Relaxed structures: P4/mmm TiAl(110) on F-43m CuI(110)

3 cells of TiAl(110) on 2 of CuI(110), with [001] along [1-10]; the film is strained by +4.2% and +0.5% in the plane and −2.2% along its normal. The learned potential PET-MAD placed the film on the substrate, for up to three pairs of terminations. DFT then relaxed up to 6 Å on each side of the interface, with the rest of the substrate held and the rest of the film rigid, and the same atoms of each slab alone.

The interface (18 Al, 18 Cu, 18 I and 18 Ti atoms), relaxed in r2SCAN+rVV10:
72
Lattice="4.2321 0 0 0 11.9703 0 0 0 43.2" pbc="T T F"
I 2.1 1.431 7.029
I 2.1 7.417 7.029
Cu 4.214 0.667 8.22
Cu 4.214 6.653 8.22
Cu 2.138 2.717 9.211
Cu 2.138 8.703 9.211
I 0.013 4.346 9.343
I 0.013 10.332 9.343
Cu 0.006 5.941 11.345
Cu 0.006 11.926 11.345
I 2.12 1.448 11.466
I 2.12 7.434 11.466
Cu 2.116 2.993 13.541
I 0 4.489 13.541
Cu 2.116 8.978 13.541
I 0 10.474 13.541
Cu 0 0 15.657
I 2.116 1.496 15.657
Cu 0 5.985 15.657
I 2.116 7.481 15.657
Cu 2.116 2.993 17.773
I 0 4.489 17.773
Cu 2.116 8.978 17.773
I 0 10.474 17.773
I 2.114 1.413 19.827
I 2.115 7.469 19.838
Cu 4.231 11.912 19.927
Cu 4.231 5.926 19.958
Cu 2.111 3.013 21.806
Cu 2.112 9.14 21.835
I 4.227 4.393 22.028
I 4.228 10.567 22.154
I 2.107 7.213 23.59
I 2.108 1.522 24.106
Cu 4.223 11.505 24.859
Cu 4.223 7.368 25.084
Ti 2.106 7.402 26.509
Al 4.222 9.473 26.497
Ti 2.106 11.475 26.494
Ti 2.106 3.301 26.57
Al 4.222 5.339 26.595
Al 4.222 1.408 26.726
Al 4.222 7.409 28.44
Al 4.222 3.415 28.476
Ti 2.106 5.385 28.504
Ti 2.106 9.417 28.466
Al 4.222 11.349 28.491
Ti 2.106 1.391 28.551
Al 4.222 1.399 30.431
Al 4.222 5.403 30.419
Ti 2.106 7.397 30.44
Al 4.222 9.379 30.414
Ti 2.106 3.416 30.465
Ti 2.106 11.356 30.471
Ti 2.107 1.403 32.358
Al 4.221 3.398 32.363
Ti 2.107 5.393 32.358
Al 4.221 7.389 32.363
Ti 2.107 9.383 32.358
Al 4.221 11.379 32.363
Al 4.221 1.404 34.314
Ti 2.103 3.398 34.278
Al 4.221 5.394 34.314
Ti 2.103 7.388 34.278
Al 4.221 9.384 34.314
Ti 2.103 11.378 34.278
Ti 2.102 1.4 36.189
Al 4.217 3.399 36.211
Ti 2.102 5.39 36.189
Al 4.217 7.389 36.211
Ti 2.102 9.38 36.189
Al 4.217 11.379 36.211

The strained slab of P4/mmm TiAl(110) alone (18 Al and 18 Ti atoms), relaxed in r2SCAN+rVV10:
36
Lattice="4.2321 0 0 0 11.9703 0 0 0 23.04" pbc="T T F"
Al 4.221 1.381 6.713
Ti 2.106 3.376 6.724
Al 4.222 5.371 6.713
Ti 2.106 7.365 6.724
Al 4.222 9.361 6.713
Ti 2.106 11.356 6.724
Ti 2.106 1.381 8.638
Al 4.222 3.376 8.576
Ti 2.106 5.371 8.639
Al 4.222 7.366 8.576
Ti 2.106 9.361 8.638
Al 4.222 11.356 8.576
Al 4.222 1.381 10.552
Ti 2.106 3.376 10.566
Al 4.222 5.371 10.552
Ti 2.106 7.366 10.566
Al 4.222 9.361 10.552
Ti 2.106 11.356 10.566
Ti 2.107 1.38 12.474
Al 4.222 3.376 12.478
Ti 2.107 5.37 12.474
Al 4.222 7.366 12.478
Ti 2.107 9.361 12.474
Al 4.222 11.356 12.478
Al 4.221 1.381 14.43
Ti 2.104 3.376 14.394
Al 4.221 5.371 14.43
Ti 2.104 7.366 14.394
Al 4.221 9.361 14.43
Ti 2.104 11.356 14.394
Ti 2.102 1.378 16.305
Al 4.217 3.377 16.327
Ti 2.102 5.368 16.305
Al 4.217 7.367 16.327
Ti 2.102 9.358 16.305
Al 4.217 11.357 16.327
